Relaxed structures: P42/mnm MoO2(100) on C2/m MgV2O6(001)

6 cells of MoO2(100) on 5 of MgV2O6(001), with [013] along [100]; the film is strained by +3.8% and −3.2% in the plane and −0.4% along its normal. The learned potential PET-MAD placed the film on the substrate, for up to three pairs of terminations. DFT then relaxed up to 6 Å on each side of the interface, with the rest of the substrate held and the rest of the film rigid, and the same atoms of each slab alone.

The interface (15 Mg, 30 Mo, 150 O and 30 V atoms), relaxed in r2SCAN+rVV10:
225
Lattice="0 9.2424 0 -8.672 4.6212 0 0 0 46.08" pbc="T T F"
O -1.734 1.05 7.075
O -6.937 5.671 7.075
O -3.468 5.671 7.075
O -8.671 10.292 7.075
O -5.202 10.292 7.075
V -8.669 5.907 7.722
V -5.2 5.907 7.722
V -1.731 5.907 7.722
V -6.934 10.528 7.722
V -3.466 10.528 7.722
O -3.464 2.837 8.2
O -8.668 7.458 8.2
O -5.199 7.458 8.2
O -1.73 7.458 8.2
O -6.933 12.08 8.2
O -8.669 4.99 9.122
O -5.2 4.99 9.122
O -1.731 4.99 9.122
O -6.934 9.611 9.122
O -3.466 9.611 9.122
Mg -6.941 3.938 9.885
Mg -3.472 3.938 9.885
Mg -0.003 3.938 9.885
Mg -5.207 8.56 9.885
Mg -1.738 8.56 9.885
O -5.202 2.803 10.589
O -1.733 2.803 10.589
O -6.936 7.424 10.589
O -3.468 7.424 10.589
O -8.671 12.045 10.589
O -6.936 4.976 11.626
O -3.467 4.976 11.626
O -8.671 9.597 11.626
O -5.202 9.597 11.626
O -1.733 9.597 11.626
V -1.733 1.974 12.033
V -6.936 6.595 12.033
V -3.467 6.595 12.033
V -8.67 11.216 12.033
V -5.202 11.216 12.033
O -3.469 2.224 12.578
O 0 2.224 12.578
O -5.203 6.846 12.578
O -1.734 6.846 12.578
O -6.938 11.467 12.578
O -5.203 3.664 13.326
O -1.734 3.664 13.326
O -6.938 8.285 13.326
O -3.469 8.285 13.326
O 0 8.285 13.326
V -6.938 3.927 13.86
V -3.469 3.927 13.86
V 0 3.927 13.86
V -5.203 8.548 13.86
V -1.734 8.548 13.86
O -1.734 0.936 14.256
O -6.938 5.557 14.256
O -3.469 5.557 14.256
O 0 5.557 14.256
O -5.203 10.178 14.256
O -3.469 3.097 15.318
O 0 3.097 15.318
O -5.203 7.718 15.318
O -1.734 7.718 15.318
O -6.938 12.339 15.318
Mg -1.734 1.963 15.991
Mg -6.938 6.584 15.991
Mg -3.469 6.584 15.991
Mg 0 6.584 15.991
Mg -5.203 11.205 15.991
O 0 0.829 16.665
O -5.203 5.45 16.665
O -1.734 5.45 16.665
O -6.938 10.071 16.665
O -3.469 10.071 16.665
O -5.203 2.989 17.726
O -1.734 2.989 17.726
O -6.938 7.611 17.726
O -3.469 7.611 17.726
O 0 7.611 17.726
V -5.203 4.62 18.122
V -1.734 4.62 18.122
V -6.938 9.241 18.122
V -3.469 9.241 18.122
V 0 9.241 18.122
O -6.938 4.883 18.656
O -3.469 4.883 18.656
O 0 4.883 18.656
O -5.203 9.504 18.656
O -1.734 9.504 18.656
O 0 1.701 19.404
O -5.203 6.322 19.404
O -1.734 6.322 19.404
O -6.938 10.943 19.404
O -3.469 10.943 19.404
V -6.938 6.576 19.947
V -0.01 6.595 19.939
V -5.199 11.218 19.918
V -1.72 1.938 19.965
V -3.476 6.576 19.952
O -5.202 3.599 20.315
O -6.932 8.207 20.325
O -1.743 3.55 20.372
O -3.436 8.197 20.36
O -0.019 8.21 20.357
O -1.728 1.045 21.391
O -6.939 5.731 21.368
O -3.454 5.742 21.393
O -0.031 5.803 21.41
O -5.2 10.435 21.393
Mg -6.948 9.279 22.022
Mg -3.498 9.324 22.04
Mg -5.242 4.504 22.088
Mg -1.73 4.68 22.112
Mg -0.029 9.114 22.182
O -0.029 3.539 22.615
O -5.122 8.174 22.635
O -3.287 3.513 22.832
O -7.039 12.768 22.923
O -1.642 8.156 23.383
O -5.304 5.683 23.641
O -8.584 5.707 23.731
O -6.893 10.228 23.784
O -3.24 10.3 23.787
O -1.998 5.66 23.991
V -8.607 7.3 24.046
V -5.328 7.263 24.021
V -3.22 2.613 24.247
V -6.666 11.781 24.261
O -5.02 2.834 24.582
V -2.171 7.157 24.611
O -6.927 7.696 24.628
O -1.463 2.963 24.855
O -3.896 7.519 25.071
O -7.454 11.992 25.861
O -3.401 2.775 26.333
O -4.756 5.078 26.33
O -1.384 7.102 26.295
O -1.994 9.697 26.361
O -8.331 9.381 26.601
O -6.902 6.982 26.914
Mo -8.381 11.278 27.363
Mo -5.311 6.248 27.641
Mo -2.466 1.778 27.686
Mo -3.953 4.016 27.734
Mo -7.126 8.632 27.665
Mo -1.12 8.606 27.66
O -5.168 8.112 28.314
O -6.614 10.347 28.4
O -0.75 1.171 28.51
O -2.169 3.547 28.451
O -3.556 5.739 28.519
O -8.072 12.805 28.517
O -3.691 10.37 28.844
O -0.751 5.831 28.919
O -5.234 3.366 28.953
O -2.333 8.024 28.972
O -6.438 5.756 29.055
O -8.11 8.061 29.12
Mo -2.35 6.263 30.036
Mo -4.05 8.742 29.994
Mo -5.334 10.83 29.99
Mo -6.9 4.129 30.059
Mo -1.099 4.204 30.052
Mo -8.164 6.235 30.068
O -1.217 2.375 30.988
O -4.144 6.989 30.97
O -7.013 11.575 30.981
O -8.528 4.616 31.098
O -2.742 4.641 31.084
O -5.674 9.213 31.051
O -4.162 2.318 31.383
O -5.631 4.644 31.445
O -1.245 6.956 31.437
O -8.522 9.292 31.438
O -2.759 9.286 31.381
O -7.049 6.932 31.456
Mo -2.515 1.728 32.464
Mo -3.961 4.038 32.464
Mo -5.406 6.349 32.464
Mo -6.851 8.659 32.464
Mo -1.07 8.66 32.464
Mo -8.297 10.97 32.464
O -0.875 1.109 33.548
O -2.32 3.42 33.548
O -3.766 5.73 33.548
O -5.211 8.041 33.548
O -6.656 10.352 33.548
O -8.102 12.662 33.548
O -5.214 3.44 33.875
O -6.66 5.751 33.875
O -0.878 5.751 33.875
O -8.105 8.061 33.875
O -2.324 8.061 33.875
O -3.769 10.372 33.875
Mo -6.871 4.041 34.871
Mo -1.089 4.04 34.871
Mo -8.316 6.351 34.871
Mo -2.535 6.351 34.871
Mo -3.98 8.662 34.871
Mo -5.425 10.972 34.871
O -1.272 2.352 36.033
O -8.499 4.663 36.033
O -2.717 4.663 36.033
O -4.162 6.974 36.033
O -5.608 9.284 36.033
O -7.053 11.595 36.033
O -4.224 2.296 36.429
O -5.669 4.606 36.429
O -7.114 6.917 36.429
O -1.333 6.917 36.429
O -8.56 9.227 36.429
O -2.778 9.227 36.429
Mo -2.497 1.731 37.281
Mo -3.942 4.042 37.281
Mo -5.387 6.352 37.281
Mo -6.833 8.663 37.281
Mo -1.051 8.663 37.281
Mo -8.278 10.974 37.281
O -3.068 2.99 38.608
O -4.513 5.301 38.608
O -5.958 7.611 38.608
O -0.177 7.611 38.608
O -7.404 9.922 38.608
O -1.622 9.922 38.608

The strained slab of P42/mnm MoO2(100) alone (30 Mo and 60 O atoms), relaxed in r2SCAN+rVV10:
90
Lattice="0 9.2424 0 -8.672 4.6212 0 0 0 25.6" pbc="T T F"
O -3.938 2.512 6.725
O -5.439 4.844 6.732
O -6.829 7.134 6.725
O -1.048 7.133 6.725
O -8.332 9.464 6.733
O -2.549 9.465 6.732
Mo -4.38 3.881 8.018
Mo -7.271 8.502 8.018
Mo -1.489 8.503 8.018
Mo -5.913 6.145 8.079
Mo -0.132 6.145 8.079
Mo -3.023 10.766 8.079
O -1.195 1.073 8.737
O -4.085 5.694 8.737
O -6.976 10.315 8.737
O -2.594 3.308 8.762
O -5.484 7.929 8.762
O -8.375 12.55 8.762
O -5.535 3.299 9.316
O -8.426 7.921 9.317
O -2.645 7.921 9.317
O -7.129 5.534 9.37
O -1.347 5.534 9.37
O -4.238 10.155 9.37
Mo -0.155 1.653 10.414
Mo -1.421 3.738 10.414
Mo -3.046 6.274 10.414
Mo -4.311 8.359 10.414
Mo -5.937 10.895 10.413
Mo -7.202 12.98 10.414
O -3.154 4.474 11.344
O -6.045 9.096 11.343
O -0.263 9.095 11.343
O -1.795 2.109 11.437
O -4.686 6.73 11.437
O -7.577 11.352 11.437
O -6.077 4.444 11.797
O -0.296 4.444 11.797
O -7.562 6.782 11.784
O -1.781 6.782 11.784
O -3.187 9.065 11.797
O -4.672 11.403 11.784
Mo -4.441 3.851 12.838
Mo -5.887 6.162 12.838
Mo -0.105 6.162 12.838
Mo -7.332 8.472 12.838
Mo -1.551 8.472 12.838
Mo -2.996 10.783 12.838
O -1.356 0.922 13.923
O -2.801 3.233 13.923
O -4.246 5.543 13.923
O -5.692 7.854 13.923
O -7.137 10.164 13.923
O -8.582 12.475 13.923
O -5.695 3.253 14.25
O -7.14 5.564 14.25
O -1.359 5.564 14.25
O -8.586 7.874 14.25
O -2.804 7.874 14.25
O -4.25 10.185 14.25
Mo -0.125 1.543 15.246
Mo -1.57 3.853 15.246
Mo -3.015 6.164 15.246
Mo -4.461 8.475 15.246
Mo -5.906 10.785 15.246
Mo -7.351 13.096 15.246
O -1.753 2.165 16.408
O -3.198 4.476 16.408
O -4.643 6.786 16.408
O -6.089 9.097 16.408
O -0.307 9.097 16.408
O -7.534 11.408 16.408
O -6.15 4.419 16.804
O -0.368 4.419 16.804
O -7.595 6.73 16.804
O -1.814 6.73 16.804
O -3.259 9.04 16.804
O -4.704 11.351 16.804
Mo -4.423 3.855 17.656
Mo -5.868 6.165 17.656
Mo -0.087 6.165 17.656
Mo -7.313 8.476 17.656
Mo -1.532 8.476 17.656
Mo -2.977 10.786 17.656
O -3.549 2.803 18.983
O -4.994 5.114 18.983
O -6.439 7.424 18.983
O -0.658 7.424 18.983
O -7.885 9.735 18.983
O -2.103 9.735 18.983
